Relaxed structures: P-43m Cu3NbSe4(110) on R-3m RbTbSe2(10-11)

3 cells of Cu3NbSe4(110) on 4 of RbTbSe2(10-11), with [1-11] along [2-31-1]; the film is strained by +4.8% and −4.1% in the plane and −0.3% along its normal. The learned potential PET-MAD placed the film on the substrate, for up to three pairs of terminations. DFT then relaxed up to 6 Å on each side of the interface, with the rest of the substrate held and the rest of the film rigid, and the same atoms of each slab alone.

The interface (54 Cu, 18 Nb, 20 Rb, 112 Se and 20 Tb atoms), relaxed in r2SCAN+rVV10:
224
Lattice="-6.3226 -7.993 0 10.5376 -7.993 0 0 0 57.6" pbc="T T F"
Rb -0.028 -10.466 7.252
Rb 8.403 -10.466 7.252
Se -2.079 -8.066 8.231
Se 6.352 -8.066 8.231
Se 2.084 -8.127 8.264
Se -0.023 -0.134 8.264
Tb -4.229 -6.736 9.404
Tb 0.016 -6.686 9.446
Tb 4.201 -6.736 9.404
Tb 8.446 -6.686 9.446
Se -2.124 -4.797 10.143
Se 6.306 -4.797 10.143
Se 4.23 -12.852 10.201
Se 2.122 -4.859 10.201
Rb -2.161 -10.268 10.89
Rb 2.162 -10.287 10.911
Rb 6.269 -10.268 10.89
Rb 0.055 -2.294 10.911
Se -4.204 -7.71 11.988
Se -0.01 -7.716 11.998
Se 4.226 -7.71 11.988
Se 8.42 -7.717 11.998
Tb 4.218 -13.912 12.863
Tb -2.108 -5.899 12.854
Tb 2.11 -5.92 12.863
Tb 6.322 -5.899 12.854
Se 2.108 -12.203 13.817
Se 6.323 -12.203 13.817
Se 0 -4.21 13.817
Se 4.215 -4.21 13.817
Rb 0 -9.66 14.657
Rb 4.215 -9.66 14.657
Rb 8.43 -9.66 14.657
Rb 2.107 -1.667 14.657
Se 4.215 -15.111 15.496
Se -2.107 -7.117 15.496
Se 2.108 -7.117 15.496
Se 6.323 -7.117 15.496
Tb 2.108 -13.379 16.461
Tb -4.215 -5.386 16.461
Tb 0 -5.386 16.461
Tb 4.215 -5.386 16.461
Se 0 -11.647 17.425
Se 4.215 -11.647 17.425
Se -2.107 -3.654 17.425
Se 2.108 -3.654 17.425
Rb -2.107 -9.104 18.265
Rb 2.108 -9.104 18.265
Rb 6.323 -9.104 18.265
Rb 0 -1.111 18.265
Se -4.215 -6.562 19.104
Se 0 -6.562 19.104
Se 4.215 -6.562 19.104
Se 8.43 -6.562 19.104
Tb 2.089 -4.857 20.023
Tb 6.362 -4.863 20.035
Tb 4.203 -12.837 20.071
Tb -2.12 -4.861 20.069
Se -2.109 -11.049 20.905
Se 6.343 -11.048 20.924
Se 2.081 -11.065 20.964
Se 0.001 -3.083 21.057
Rb 4.21 -8.502 21.822
Rb -0.009 -8.483 21.995
Rb -4.246 -8.537 22.24
Rb 8.472 -8.542 22.2
Se 2.105 -6.038 22.608
Se 4.186 -13.912 22.752
Se -2.156 -5.964 22.753
Se 6.399 -6.024 22.759
Tb 4.266 -4.308 23.311
Tb 6.213 -12.062 23.491
Tb 2.156 -12.035 23.625
Tb -0.008 -4.298 23.554
Se 4.246 -10.407 24.424
Se -0.19 -10.549 24.5
Se 2.28 -3.006 24.699
Se -2.187 -2.795 24.782
Rb 5.39 -7.63 25.925
Cu 2.205 -4.719 26.272
Se 1.455 -6.996 26.415
Cu 0.593 -11.308 26.498
Se 2.468 -12.736 26.587
Cu 8.616 -9.432 26.677
Rb -2.384 -8.523 26.785
Se 0.399 -1.662 26.812
Se 7.8 -7.998 28.437
Nb 2.409 -11.211 28.516
Se 4.018 -9.414 28.459
Cu 1.83 -8.446 28.452
Nb 1.053 -5.784 28.517
Se 5.284 -14.4 28.648
Cu 2.852 -13.928 28.638
Se 0.14 -10.253 28.575
Se -1.229 -4.994 28.598
Se 2.624 -3.89 28.553
Cu 0.347 -3.132 28.736
Nb -0.295 -0.413 28.685
Cu 0.455 -11.782 30.49
Se 6.688 -11.15 30.516
Cu 8.226 -9.232 30.517
Se -2.416 -8.442 30.494
Se 1.48 -7.16 30.503
Cu -0.871 -6.467 30.498
Se 5.311 -5.794 30.497
Se 2.758 -12.473 30.586
Cu 4.323 -10.524 30.57
Cu -4.754 -7.757 30.588
Cu 2.953 -5.2 30.568
Se 0.07 -1.754 30.711
Se 5.387 -14.385 32.513
Cu 6.937 -12.472 32.518
Se 0.106 -10.529 32.514
Cu -2.196 -9.808 32.518
Nb 6.318 -9.785 32.514
Se 3.982 -9.056 32.513
Se 7.834 -7.865 32.514
Nb -2.814 -7.12 32.514
Cu 5.532 -7.144 32.518
Se -1.299 -5.2 32.514
Nb 4.913 -4.456 32.514
Se 2.577 -3.727 32.513
Se 2.846 -12.453 34.462
Cu 0.496 -11.82 34.527
Se 6.708 -11.119 34.531
Cu 4.356 -10.489 34.462
Cu 8.223 -9.155 34.527
Se -2.425 -8.455 34.531
Cu -4.776 -7.825 34.462
Se 1.441 -7.124 34.462
Cu -0.909 -6.491 34.527
Se 5.303 -5.79 34.531
Cu 2.952 -5.161 34.462
Se 0.036 -1.795 34.462
Cu 3.073 -13.804 36.482
Nb 2.454 -11.117 36.478
Se 0.118 -10.388 36.477
Se 3.97 -9.197 36.478
Cu 1.668 -8.476 36.482
Se 7.846 -7.724 36.477
Se -5.163 -6.532 36.478
Nb 1.049 -5.788 36.478
Se -1.287 -5.059 36.477
Se 2.565 -3.868 36.478
Cu 0.263 -3.147 36.482
Nb -0.356 -0.459 36.478
Cu 0.493 -11.821 38.426
Se 6.71 -11.12 38.427
Cu 8.22 -9.157 38.426
Se -2.423 -8.456 38.427
Cu -0.912 -6.493 38.426
Se 5.305 -5.792 38.427
Se 2.844 -12.451 38.495
Cu 4.36 -10.488 38.491
Cu -4.773 -7.823 38.491
Se 1.439 -7.122 38.495
Cu 2.955 -5.159 38.491
Se 0.034 -1.794 38.495
Se 5.387 -14.385 40.441
Cu 6.937 -12.472 40.446
Se 0.106 -10.529 40.442
Cu -2.196 -9.808 40.446
Nb 6.318 -9.785 40.442
Se 3.982 -9.056 40.441
Se 7.834 -7.865 40.442
Nb -2.814 -7.12 40.442
Cu 5.532 -7.144 40.446
Se -1.299 -5.2 40.442
Nb 4.913 -4.456 40.442
Se 2.577 -3.727 40.441
Se 2.846 -12.453 42.391
Cu 4.356 -10.489 42.391
Cu -4.776 -7.825 42.391
Se 1.441 -7.124 42.391
Cu 2.952 -5.161 42.391
Se 0.036 -1.795 42.391
Cu 0.496 -11.82 42.455
Se 6.708 -11.119 42.459
Cu 8.223 -9.155 42.455
Se -2.425 -8.455 42.459
Cu -0.909 -6.491 42.455
Se 5.303 -5.79 42.459
Cu 3.073 -13.804 44.41
Nb 2.454 -11.117 44.406
Se 0.118 -10.388 44.405
Se 3.97 -9.197 44.406
Cu 1.668 -8.476 44.41
Se 7.846 -7.724 44.405
Se -5.163 -6.532 44.406
Nb 1.049 -5.788 44.406
Se -1.287 -5.059 44.405
Se 2.565 -3.868 44.406
Cu 0.263 -3.147 44.41
Nb -0.356 -0.459 44.406
Se 2.849 -12.451 46.417
Cu 0.5 -11.764 46.394
Se 6.761 -11.101 46.366
Cu 4.405 -10.532 46.371
Cu 8.227 -9.1 46.394
Se -2.372 -8.436 46.366
Cu -4.728 -7.867 46.371
Se 1.444 -7.122 46.417
Cu -0.905 -6.436 46.394
Se 5.356 -5.772 46.366
Cu 2.999 -5.203 46.371
Se 0.039 -1.794 46.417
Se 5.347 -14.342 48.21
Se 3.942 -9.014 48.21
Se 2.537 -3.685 48.21
Cu 6.955 -12.495 48.34
Cu -2.177 -9.83 48.34
Cu 5.55 -7.166 48.34
Nb 6.318 -9.81 48.398
Nb -2.814 -7.145 48.398
Nb 4.913 -4.481 48.398
Se 0.102 -10.601 48.468
Se 7.83 -7.937 48.468
Se -1.303 -5.273 48.468
Cu 4.296 -10.605 49.851
Cu -4.837 -7.941 49.851
Cu 2.891 -5.277 49.851
Se 6.425 -11.301 50.373
Se -2.708 -8.637 50.373
Se 5.02 -5.972 50.373

The strained slab of P-43m Cu3NbSe4(110) alone (54 Cu, 18 Nb and 72 Se atoms), relaxed in r2SCAN+rVV10:
144
Lattice="-6.3226 -7.993 0 10.5376 -7.993 0 0 0 38.4" pbc="T T F"
Se -0.239 -1.982 7.298
Se 2.113 -12.729 7.504
Se 2.188 -6.98 7.529
Cu 8.163 -9.29 7.717
Se 4.133 -9.387 9.191
Se -5.182 -6.652 9.195
Se -1.235 -5.215 9.178
Nb 2.372 -11.13 9.294
Nb 1.147 -5.738 9.303
Nb -0.394 -0.519 9.276
Cu 3.152 -13.818 9.412
Se 0.179 -10.12 9.445
Se 7.717 -7.819 9.435
Cu 7.014 -5.462 9.405
Se 2.464 -3.699 9.368
Cu 0.096 -3.218 9.354
Cu 1.861 -8.443 9.476
Cu 3.754 -6.89 9.522
Cu 0.526 -11.689 11.234
Se -2.442 -8.449 11.236
Cu -0.916 -6.471 11.201
Se 5.288 -5.816 11.15
Se 6.718 -11.158 11.255
Cu 4.376 -10.503 11.283
Cu 8.246 -9.225 11.307
Cu -4.805 -7.803 11.27
Cu 2.9 -5.05 11.281
Se 0.021 -1.792 11.336
Se 2.855 -12.414 11.382
Se 1.463 -7.023 11.428
Se 5.379 -14.388 13.242
Cu 6.928 -12.475 13.247
Se 0.098 -10.532 13.243
Cu -2.205 -9.811 13.247
Nb 6.31 -9.788 13.243
Se 3.974 -9.059 13.242
Se 7.825 -7.867 13.243
Nb -2.823 -7.123 13.243
Cu 5.523 -7.147 13.247
Se -1.307 -5.203 13.243
Nb 4.905 -4.459 13.243
Se 2.569 -3.73 13.242
Se 2.837 -12.456 15.192
Cu 4.348 -10.492 15.191
Cu -4.785 -7.828 15.191
Se 1.432 -7.127 15.192
Cu 2.943 -5.163 15.191
Se 0.027 -1.798 15.192
Cu 0.487 -11.823 15.256
Se 6.699 -11.122 15.26
Cu 8.215 -9.158 15.256
Se -2.433 -8.458 15.26
Cu -0.918 -6.494 15.256
Se 5.294 -5.793 15.26
Se 5.366 -14.528 17.207
Cu 3.064 -13.807 17.212
Nb 2.446 -11.12 17.207
Se 0.11 -10.391 17.206
Se 3.961 -9.2 17.207
Cu 1.659 -8.479 17.212
Se 7.837 -7.727 17.206
Nb 1.041 -5.791 17.207
Se -1.295 -5.062 17.206
Se 2.556 -3.871 17.207
Cu 0.254 -3.15 17.212
Nb -0.364 -0.462 17.207
Se 2.835 -12.454 19.224
Cu 0.484 -11.824 19.156
Se 6.701 -11.123 19.156
Cu 4.351 -10.49 19.221
Cu 8.212 -9.16 19.156
Se -2.431 -8.459 19.156
Cu -4.782 -7.826 19.221
Se 1.43 -7.125 19.224
Cu -0.921 -6.496 19.156
Se 5.296 -5.795 19.156
Cu 2.946 -5.162 19.221
Se 0.025 -1.797 19.224
Se 5.379 -14.388 21.171
Cu 6.928 -12.475 21.176
Se 0.098 -10.532 21.171
Cu -2.205 -9.811 21.176
Nb 6.31 -9.788 21.171
Se 3.974 -9.059 21.171
Se 7.825 -7.867 21.171
Nb -2.823 -7.123 21.171
Cu 5.523 -7.147 21.176
Se -1.307 -5.203 21.171
Nb 4.905 -4.459 21.171
Se 2.569 -3.73 21.171
Se 2.837 -12.456 23.12
Cu 4.348 -10.492 23.12
Cu -4.785 -7.828 23.12
Se 1.432 -7.127 23.12
Cu 2.943 -5.163 23.12
Se 0.027 -1.798 23.12
Cu 0.487 -11.823 23.185
Se 6.699 -11.122 23.188
Cu 8.215 -9.158 23.185
Se -2.433 -8.458 23.188
Cu -0.918 -6.494 23.185
Se 5.294 -5.793 23.188
Se 5.366 -14.528 25.136
Cu 3.064 -13.807 25.14
Nb 2.446 -11.12 25.136
Se 0.11 -10.391 25.135
Se 3.961 -9.2 25.136
Cu 1.659 -8.479 25.14
Se 7.837 -7.727 25.135
Nb 1.041 -5.791 25.136
Se -1.295 -5.062 25.135
Se 2.556 -3.871 25.136
Cu 0.254 -3.15 25.14
Nb -0.364 -0.462 25.136
Se 2.84 -12.454 27.146
Cu 0.491 -11.767 27.123
Se 6.752 -11.103 27.096
Cu 4.396 -10.534 27.1
Cu 8.219 -9.103 27.123
Se -2.381 -8.439 27.096
Cu -4.737 -7.87 27.1
Se 1.435 -7.125 27.146
Cu -0.914 -6.439 27.123
Se 5.347 -5.775 27.096
Cu 2.991 -5.206 27.1
Se 0.03 -1.797 27.146
Se 5.338 -14.345 28.939
Se 3.933 -9.017 28.939
Se 2.528 -3.688 28.939
Cu 6.947 -12.497 29.07
Cu -2.186 -9.833 29.07
Nb 6.31 -9.812 29.128
Cu 5.542 -7.169 29.07
Nb -2.823 -7.148 29.128
Nb 4.905 -4.484 29.128
Se 0.094 -10.604 29.197
Se 7.821 -7.94 29.197
Se -1.312 -5.276 29.197
Cu 4.287 -10.608 30.581
Cu -4.846 -7.944 30.581
Cu 2.882 -5.279 30.581
Se 6.416 -11.304 31.102
Se -2.716 -8.64 31.102
Se 5.011 -5.975 31.102
